Relaxed structures: amorphous Hf54Ti22Ta13Zr11 oxide

A learned potential made each cell by melting and quenching, and DFT then relaxed it at 0 K.

A cell of the glass, with its volume free (Hf18O68Ta4Ti7Zr4), relaxed in r2SCAN+rVV10:
101
Lattice="10.5825 0 0 0 10.5825 0 0 0 10.5825" pbc="T T T"
O 7.676 4.36 0.071
O 4.018 10.518 0.066
O 9.744 7.313 0.179
Hf 3.186 6.542 0.279
O 5.246 3.32 0.378
Zr 1.316 3.785 0.574
O 8.535 2.098 0.713
O 9.905 4.951 0.716
O 6.226 1.001 0.789
Hf 6.076 5.53 0.823
Hf 5.361 9.243 1.015
Hf 4.247 1.729 1.21
O 9.695 10.282 1.366
O 1.659 5.706 1.474
O 4.273 5.589 1.798
O 3.597 8.037 1.88
O 0.956 8.452 1.894
Hf 7.921 0.632 1.963
O 0.106 2.873 1.974
O 2.705 2.869 1.983
Hf 8.773 3.719 1.994
Hf 10.497 6.564 2.052
O 6.105 7.298 2.126
O 1.545 0.186 2.392
O 6.646 9.736 2.499
O 6.915 4.575 2.556
O 4.122 10.504 2.741
O 9.214 8.039 2.938
Ti 2.715 9.311 2.904
O 5.181 2.164 3.109
Ta 10.386 9.698 3.103
Hf 1.393 2.104 3.283
O 8.252 2.148 3.276
O 9.743 5.067 3.288
Ti 4.481 6.692 3.322
Hf 7.269 8.329 3.843
O 8.605 10.202 3.781
O 0.677 6.907 4.049
Hf 5.749 3.857 4.077
O 0.055 0.883 4.343
O 4.136 4.937 4.259
O 1.398 9.315 4.3
O 1.268 3.798 4.403
O 3.397 7.842 4.373
O 5.825 6.984 4.58
Zr 4.884 0.779 4.716
O 2.713 1.762 4.857
Ta 0.208 5.31 5.049
O 5.962 9.507 5.009
Ti 8.741 1.179 5.102
O 6.847 1.388 5.432
Ti 1.638 7.802 5.559
O 8.27 7.753 5.626
O 3.572 10.071 5.583
O 4.861 2.773 5.705
O 6.715 4.553 5.736
O 2.129 5.866 5.668
Hf 2.95 3.821 5.847
O 9.129 5.272 5.843
Zr 1.657 0.339 6.046
O 8.966 2.709 6.095
Hf 4.767 8.274 6.134
O 9.063 10.501 6.284
O 0.598 9.232 6.453
Ti 7.628 6.053 6.667
O 0.256 6.944 6.651
O 0.919 4.231 6.805
Zr 6.919 2.875 6.875
O 2.831 7.798 7.142
Ta 9.285 8.747 7.097
O 6.054 7.013 7.207
O 0.546 1.59 7.331
O 3.579 5.017 7.414
O 2.867 2.687 7.673
O 2.651 0.172 7.793
Hf 1.7 5.943 7.805
O 7.538 9.352 7.751
Hf 9.926 3.308 7.864
O 4.961 9.226 7.946
O 7.961 4.67 8.036
O 8.543 7.093 8.117
O 8.199 2.2 8.488
O 5.655 2.755 8.457
O 10.385 5.267 8.729
Ti 1.761 1.555 8.807
Ti 6.543 8.315 8.774
O 9.945 9.22 8.804
Hf 4.008 3.804 9.027
Hf 3.247 9.337 9.109
O 0.403 2.781 9.565
O 2.267 5.039 9.659
Ta 8.835 5.86 9.713
O 1.88 7.862 9.779
O 4.707 5.535 9.89
O 1.523 10.564 9.936
Hf 6.981 2.46 10.071
O 7.102 6.714 10.09
O 4.518 7.997 10.132
O 2.899 2.456 10.188
O 6.834 9.28 10.306
Hf 0.256 9.133 10.495

A cell of the glass, with its volume free (Hf18O68Ta4Ti8Zr3), relaxed in r2SCAN+rVV10:
101
Lattice="10.7032 0 0 0 10.7032 0 0 0 10.7032" pbc="T T T"
Ta 8.632 7.314 0.309
O 6.784 8.464 0.369
O 0.255 9.977 0.518
O 4.25 3.925 0.589
O 0.309 3.956 0.573
O 3.363 1.077 0.728
O 5.135 6.663 0.711
O 2.347 7.951 0.656
Ta 5.833 4.867 0.841
O 7.625 0.065 1.079
O 10.435 7.173 1.199
Hf 2.331 3.926 1.364
O 7.906 5.885 1.38
Ti 10.279 2.454 1.483
O 8.428 2.904 1.464
O 5.845 1.761 1.988
O 8.728 8.635 1.999
O 4.933 9.832 2.008
Ti 10.24 9.787 2.067
O 1.733 5.542 2.168
Hf 3.072 8.924 2.166
Ti 7.625 1.457 2.321
O 1.275 2.267 2.32
Ta 4.129 1.21 2.427
Hf 6.817 9.227 2.538
O 6.195 4.418 2.564
O 9.834 0.846 2.677
O 1.052 9.057 2.789
O 3.558 3.043 2.855
Hf 8.244 4.526 3.029
O 10.018 3.516 3.206
Zr 0.767 6.995 3.164
O 3.019 7.467 3.39
O 3.036 10.634 3.447
O 9.652 6.06 3.615
O 7.105 0.141 3.704
O 7.677 2.629 3.92
Hf 0.383 2.249 4.262
O 7.139 8.109 4.26
O 4.552 1.54 4.538
O 1.691 3.809 4.642
O 4.448 5.396 4.733
O 10.207 8.501 4.677
Hf 3.747 3.548 4.835
O 7.487 5.331 4.769
O 4.677 8.804 4.882
O 1.394 6.619 5.061
Hf 8.752 7.091 5.11
Hf 6.512 1.631 5.202
Hf 3.442 7.113 5.384
O 9.783 0.93 5.518
O 1.798 1.03 5.526
Hf 3.77 10.475 5.473
O 5.588 3.438 5.771
O 10.27 3.363 5.918
Ti 6.126 5.332 6.009
Ti 9.958 9.786 5.956
Hf 0.942 5.04 6.195
O 5.765 10.64 6.174
Hf 6.337 8.655 6.276
O 8.354 9.201 6.364
O 5.176 6.962 6.527
O 2.784 8.883 6.509
O 9.865 6.021 6.587
O 2.821 3.167 6.768
O 7.512 6.847 6.755
O 7.553 2.033 6.868
Ti 9.384 2.17 6.945
O 2.84 5.708 6.881
Ti 2.017 1.589 7.23
O 3.607 0.665 7.431
O 0.218 9.734 7.468
O 6.855 4.569 7.602
O 0.212 1.672 7.969
Hf 8.528 5.666 8.129
O 0.998 4.635 8.158
Ti 2.398 9.026 8.33
O 9.108 3.575 8.433
O 6.368 8.857 8.436
Hf 3.219 4.511 8.511
Zr 6.718 2.755 8.723
O 4.704 2.996 8.68
O 8.561 0.676 8.831
O 1.311 7.728 8.828
O 4.717 5.86 8.962
O 1.981 10.687 9.126
O 3.965 8.627 9.245
O 2.27 2.621 9.257
Zr 10.421 10.546 9.35
Hf 0.238 3.287 9.389
O 5.853 0.912 9.534
Hf 3.837 1.248 9.467
O 7.323 6.608 9.532
Ta 5.448 7.43 9.637
O 9.772 6.226 9.718
O 9.044 8.97 9.83
Hf 7.287 10.129 9.793
O 6.892 3.885 10.3
O 2.327 5.115 10.257
O 10.38 1.636 10.516
Hf 1.115 6.682 10.495

A cell of the glass, with its volume free (Hf17O66Ta4Ti7Zr4), relaxed in r2SCAN+rVV10:
98
Lattice="10.5218 0 0 0 10.5218 0 0 0 10.5218" pbc="T T T"
O 2.084 3.057 0.161
Hf 0.244 2.4 0.252
O 0.183 5.878 0.323
O 7.344 8.149 0.31
O 0.462 8.538 0.478
O 7.06 1.669 0.727
O 3.055 5.457 0.734
Hf 7.013 6.186 0.814
Ti 3.61 10.2 0.849
Hf 3.987 7.139 0.898
Ti 10.01 10.05 1.007
Zr 6.68 10.146 1.121
O 6.892 4.139 1.193
O 4.934 8.994 1.36
Ti 5.696 2.758 1.52
O 4.871 0.908 1.579
O 10.369 1.144 1.827
O 0.197 3.576 1.924
O 8.685 6.022 1.942
Hf 2.213 4.223 2.022
Hf 10.483 7.135 1.967
O 3.969 3.171 2.194
O 5.554 6.276 2.157
O 2.676 10.444 2.43
O 9.503 9 2.452
O 1.245 5.825 2.793
O 3.482 7.417 2.9
O 7.033 10.047 3.032
O 1.885 2.293 3.126
Ta 3.72 1.522 3.326
O 5.813 2.267 3.418
O 8.585 3.108 3.377
O 1.156 8.191 3.486
Ta 10.48 2.32 3.595
Ti 8.777 5.132 3.598
O 9.67 6.711 4.003
O 3.288 4.82 4.138
Zr 4.798 6.271 4.057
O 9.784 0.667 4.202
Zr 3.037 8.942 4.188
O 4.475 10.433 4.216
Hf 10.174 9.227 4.439
O 10.331 4.386 4.54
O 7.143 5.241 4.458
Ti 7.172 2.687 4.559
Hf 1.112 6.231 4.796
O 5.289 8.08 4.791
Zr 6.458 9.717 4.884
O 3.526 2.095 5.092
O 1.522 10.079 5.178
O 0.717 2.291 5.42
O 8.351 8.906 5.403
O 7.262 1.132 5.475
O 2.888 7.265 5.533
O 5.817 3.247 5.828
O 0.207 7.718 5.935
Hf 3.451 3.837 6.021
O 8.325 3.402 6.097
O 4.964 5.576 6.081
O 1.663 4.856 6.209
Hf 10.333 3.68 6.646
Hf 7.035 5.012 6.611
Hf 1.219 0.787 6.802
O 5.667 10.474 6.832
Hf 9.056 7.789 7.035
Ti 6.418 1.862 7.093
O 9.171 5.559 7.098
Hf 3.628 6.671 7.363
O 7.105 6.978 7.355
O 2.341 2.359 7.494
O 10.069 1.706 7.6
O 10.463 9.72 7.645
O 2.52 9.953 7.817
O 4.646 8.323 7.922
O 4.747 1.796 7.968
O 3.683 4.64 8.012
O 6.567 3.751 8.063
O 8.068 9.283 8.179
Ta 4.356 10.383 8.286
O 2.067 7.065 8.419
O 7.619 1.487 8.507
O 0.501 4.266 8.484
Ti 9.141 0.288 8.643
O 10.017 7.389 8.808
Hf 6.478 8.149 8.931
Hf 1.218 8.669 9.062
Hf 3.444 3.003 9.178
Ta 9.852 5.481 9.274
O 7.927 5.433 9.645
O 5.687 9.96 9.597
O 3.432 0.806 9.83
Hf 7.287 3.209 9.831
O 0.309 0.469 9.878
O 9.27 3.381 9.99
O 5.407 6.682 9.982
O 5.127 3.137 10.258
O 2.927 8.681 10.404
O 8.557 10.362 10.505

A cell of the glass, with its volume free (Hf18O68Ta4Ti7Zr4), relaxed in r2SCAN+rVV10:
101
Lattice="10.7472 0 0 0 10.7472 0 0 0 10.7472" pbc="T T T"
O 4.397 0.178 0.117
O 9.166 1.577 0.138
Ti 5.332 9.348 0.07
O 9.711 9.328 0.08
O 1.184 0.543 0.248
O 7.157 9.389 0.414
O 3.322 4.821 0.612
O 2.042 8.496 0.662
Ti 3.447 6.813 0.814
Hf 9.248 5.603 1.041
Hf 5.793 4.615 1.228
O 4.474 8.347 1.251
O 7.798 3.719 1.407
O 10.409 7.39 1.436
Ti 2.871 3.075 1.47
Hf 10.461 1.364 1.656
O 1.028 2.961 1.837
O 7.819 6.976 1.769
Ta 8.797 8.728 1.82
Zr 2.597 10.144 1.783
O 4.917 3.014 2.034
O 8.78 10.665 2.196
O 3.08 1.419 2.255
O 4.737 5.982 2.29
O 2.281 6.541 2.252
O 0.865 0.141 2.749
O 10.312 5.33 2.792
O 4.22 10.214 3.016
O 9.744 2.495 3.138
O 6.787 4.994 3.144
O 2.769 3.989 3.212
O 7.167 8.844 3.155
Hf 0.633 7.096 3.32
O 6.785 1.578 3.364
O 9.945 8.683 3.365
Hf 4.727 1.437 3.486
Zr 7.927 3.369 3.545
Hf 6.349 6.949 3.493
O 2.046 8.814 3.543
Hf 0.625 3.811 3.787
Ti 3.312 5.64 3.785
Zr 7.601 10.568 4.122
O 4.498 7.491 4.151
O 1.541 5.687 4.531
Hf 0.557 9.992 4.529
O 9.479 0.086 4.792
Hf 3.813 9.193 4.833
O 9.402 4.166 4.921
O 5.4 10.551 4.989
O 2.521 0.097 5.242
O 4.393 5.16 5.169
O 7.323 6.658 5.226
O 4.328 2.366 5.257
O 0.374 7.952 5.295
O 1.314 2.752 5.365
O 6.971 3.438 5.418
O 7.683 9.156 5.937
O 7.277 0.787 6.074
Hf 2.652 1.778 6.347
Hf 5.208 3.925 6.415
O 9.301 2.057 6.58
Ta 8.545 3.746 6.592
O 5.012 8.669 6.554
O 0.414 10.248 6.588
Ti 8.087 7.316 6.727
O 2.614 8.18 6.69
Hf 9.096 0.009 6.847
Ta 6.096 10.244 6.897
Ta 0.66 8.337 7.128
O 9.195 5.653 7.16
O 9.488 8.472 7.478
O 6.815 4.195 7.737
O 4.894 0.618 7.825
O 3.981 3.041 7.828
O 4.552 5.557 7.906
Hf 4.002 7.534 7.995
O 6.844 7.065 8.05
O 2.03 1.254 8.176
O 7.498 10.181 8.272
O 0.72 6.915 8.375
O 9.151 3.508 8.498
O 9.857 0.414 8.74
O 1.483 4.355 8.66
Hf 10.406 5.087 8.851
O 1.197 9.338 8.897
Ti 6.347 5.61 9.073
Ti 0.901 0.392 9.204
O 4.905 8.816 9.168
Hf 3.272 4.513 9.321
Hf 4.802 1.733 9.527
O 2.917 6.712 9.673
O 6.824 1.401 9.897
O 5.652 3.644 10.04
Hf 8.287 10.683 10.049
Zr 8.033 3.131 10.147
O 9.781 6.573 10.062
O 7.672 5.24 10.257
Hf 0.467 8.002 10.281
O 3.182 2.625 10.372
O 5.307 6.189 10.49
O 10.031 4.137 10.687

A cell of the glass, with its volume free (Hf17O69Ta6Ti7Zr3), relaxed in r2SCAN+rVV10:
102
Lattice="10.7007 0 0 0 10.7007 0 0 0 10.7007" pbc="T T T"
Ti 1.01 8.176 0.01
Hf 1.096 2.616 0.334
O 5.633 10.547 0.366
O 4.478 5.553 0.467
Ta 8.663 7.99 0.711
Hf 4.277 1.287 0.801
Ta 5.958 4.039 0.787
O 10.142 1.27 0.884
O 8.806 9.898 0.862
O 7.385 2.787 0.98
O 10.345 7.302 1.23
O 2.289 1.287 1.27
O 2.134 7.678 1.414
Ti 9.109 3.199 1.497
O 4.577 2.945 1.941
Hf 5.384 8.993 1.904
O 8.8 4.831 2.036
O 7.295 8.161 2.047
O 0.443 3.328 2.121
Hf 3.358 6.084 2.077
O 0.641 9.682 2.129
O 3.986 10.428 2.286
Hf 9.675 0.2 2.555
O 6.245 4.783 2.618
O 4.489 7.472 2.664
O 1.445 5.805 2.907
Hf 2.142 0.18 2.999
O 8.904 2.048 3.09
Hf 0.543 7.724 3.135
O 7.91 10.473 3.402
Ti 1.157 4.095 3.629
O 9.232 7.039 3.559
O 5.751 1.375 3.704
O 2.208 2.34 3.765
Hf 5.201 3.421 3.817
O 3.653 4.832 3.789
Zr 8.092 5.275 3.882
O 0.374 0.725 4.027
O 5.842 9.292 3.999
O 2.144 8.829 4.119
Hf 7.97 8.529 4.222
Ti 7.532 1.48 4.303
O 10.297 4.575 4.42
O 9.976 9.234 4.379
O 6.818 6.816 4.489
O 7.173 3.321 4.575
O 3.204 0.44 4.741
O 0.8 7.056 5.097
Ta 4.967 10.535 5.093
O 3.87 6.91 5.454
Ti 2.467 2.136 5.598
O 4.22 2.959 5.567
O 1.748 3.978 5.588
Ti 10.578 10.652 5.584
O 8.929 0.679 5.717
O 6.458 0.665 5.923
O 8.566 5.245 5.93
Ta 2.312 8.027 5.864
Hf 3.604 4.957 6.045
O 5.656 5.102 6.102
Zr 5.807 7.278 6.228
O 7.585 8.534 6.208
O 4.344 9.129 6.173
Hf 0.003 5.548 6.285
O 1.019 1.21 6.533
O 1.29 9.432 6.761
O 1.999 6.246 6.949
O 8.91 2.811 6.993
O 3.488 1.084 7.086
Ti 7.402 4.537 7.133
O 9.879 7.041 7.322
Hf 7.768 1.103 7.506
O 6.492 2.91 7.631
O 6.944 6.372 7.749
O 3.352 3.797 7.83
O 0.546 4.418 8.017
Hf 8.417 8.014 8.085
Hf 2.021 0.171 8.217
O 8.793 10.097 8.158
Zr 4.681 2.299 8.252
O 4.176 6.159 8.302
O 5.966 8.46 8.3
O 5.969 0.482 8.448
Ta 9.771 3.286 8.637
O 8.585 4.714 8.59
O 3.316 9.292 8.567
Hf 2.35 5.3 8.88
O 0.644 1.64 9.183
O 8.723 1.654 9.257
Ta 4.967 9.74 9.295
O 3.575 0.856 9.606
Hf 5.615 6.611 9.576
O 1.524 6.986 9.584
O 9.791 8.499 9.804
Hf 9.846 0.018 9.908
O 1.072 9.944 9.88
O 7.584 7.433 10.005
O 6.705 5.029 10.133
O 5.057 2.787 10.225
O 10.013 3.629 10.547
O 2.196 4.135 10.494
O 4.952 8.233 10.675

A cell of the glass, with its volume free (Hf18O68Ta4Ti7Zr4), relaxed in r2SCAN+rVV10:
101
Lattice="10.7088 0 0 0 10.7088 0 0 0 10.7088" pbc="T T T"
O 9.205 1.514 0.243
O 5.046 3.081 0.156
Hf 10.299 3.132 0.183
O 2.427 6.693 0.151
O 10.136 7.988 0.299
Ti 9.327 5.944 0.437
Zr 4.057 8.125 0.384
Hf 5.291 0.936 0.765
O 1.269 9.885 0.966
Zr 7.641 8.261 1.144
O 7.079 10.492 1.203
O 4.352 9.942 1.405
O 2.983 3.993 1.455
O 10.25 4.723 1.517
O 4.603 6.084 1.632
Ti 0.114 8.74 1.804
Hf 5.112 4.086 1.92
O 8.785 6.713 2.106
Hf 2.486 6.054 2.208
O 3.146 8.044 2.236
O 9.144 9.422 2.331
O 5.802 2.126 2.367
O 0.337 2.292 2.442
O 0.727 7.092 2.497
O 6.326 8.075 2.588
O 3.257 1.029 2.923
Zr 2.185 2.771 2.964
Ta 3.243 9.79 3.071
O 6.433 4.989 3.216
Ti 7.718 10.485 3.171
O 8.479 1.309 3.379
O 1.382 9.588 3.433
O 1.396 4.827 3.481
Hf 9.982 5.853 3.588
O 4.151 3.436 3.66
Hf 5.482 6.678 3.784
O 5.867 0.128 3.869
O 3.472 6.17 4.044
O 9.17 3.991 4.133
Hf 10.036 2.182 4.195
Ta 5.258 1.921 4.323
O 10.054 7.731 4.621
O 4.052 9.214 4.615
O 8.192 6.248 4.7
O 7.885 9.691 4.841
O 1.543 2.724 4.925
O 6.691 2.886 4.898
Ti 7.389 4.603 5.048
O 10.477 0.372 5.194
Hf 0.466 9.241 5.18
O 6.199 7.802 5.281
Hf 2.156 5.194 5.434
O 3.775 1.444 5.539
O 0.15 5.449 5.705
Hf 5.786 9.736 5.743
O 5.873 5.38 5.758
Hf 8.289 7.942 5.874
O 10.008 2.445 6.298
O 3.635 4.045 6.264
O 6.159 0.989 6.372
O 1.954 9.361 6.388
O 3.058 6.586 6.634
Ta 2.542 2.379 6.663
O 8.307 4.459 6.831
O 9.898 9.16 6.89
Ti 10.238 4.069 6.986
Hf 10.237 0.51 7.299
O 1.426 3.966 7.291
O 6.983 8.984 7.269
Hf 4.648 5.48 7.419
O 4.503 10.108 7.417
O 1.475 1.181 7.719
Hf 3.112 8.455 7.671
O 8.635 7.094 7.761
Ti 5.328 1.071 7.945
O 8.549 0.883 8.121
O 3.857 2.263 8.168
O 4.825 7.398 8.217
O 6.565 2.773 8.42
O 1.366 7.526 8.423
O 6.455 5.519 8.531
O 9.767 3.499 8.71
Ta 7.743 4.088 8.686
Hf 6.828 7.639 8.789
Hf 10.105 8.083 8.841
O 3.43 4.926 9.003
O 0.04 10.131 9.083
Ti 1.708 5.856 9.416
O 10.416 6.079 9.542
O 6.121 0.573 9.621
O 3.068 9.188 9.606
O 8.295 9.024 9.683
Hf 8.126 0.279 9.921
Hf 1.736 0.072 10.012
Zr 3.079 3.12 10.098
O 1.297 4.29 10.211
O 3.525 1.08 10.469
O 1.25 1.958 10.475
O 8.386 4.255 10.548
O 7.771 6.706 10.475
O 5.914 8.329 10.511
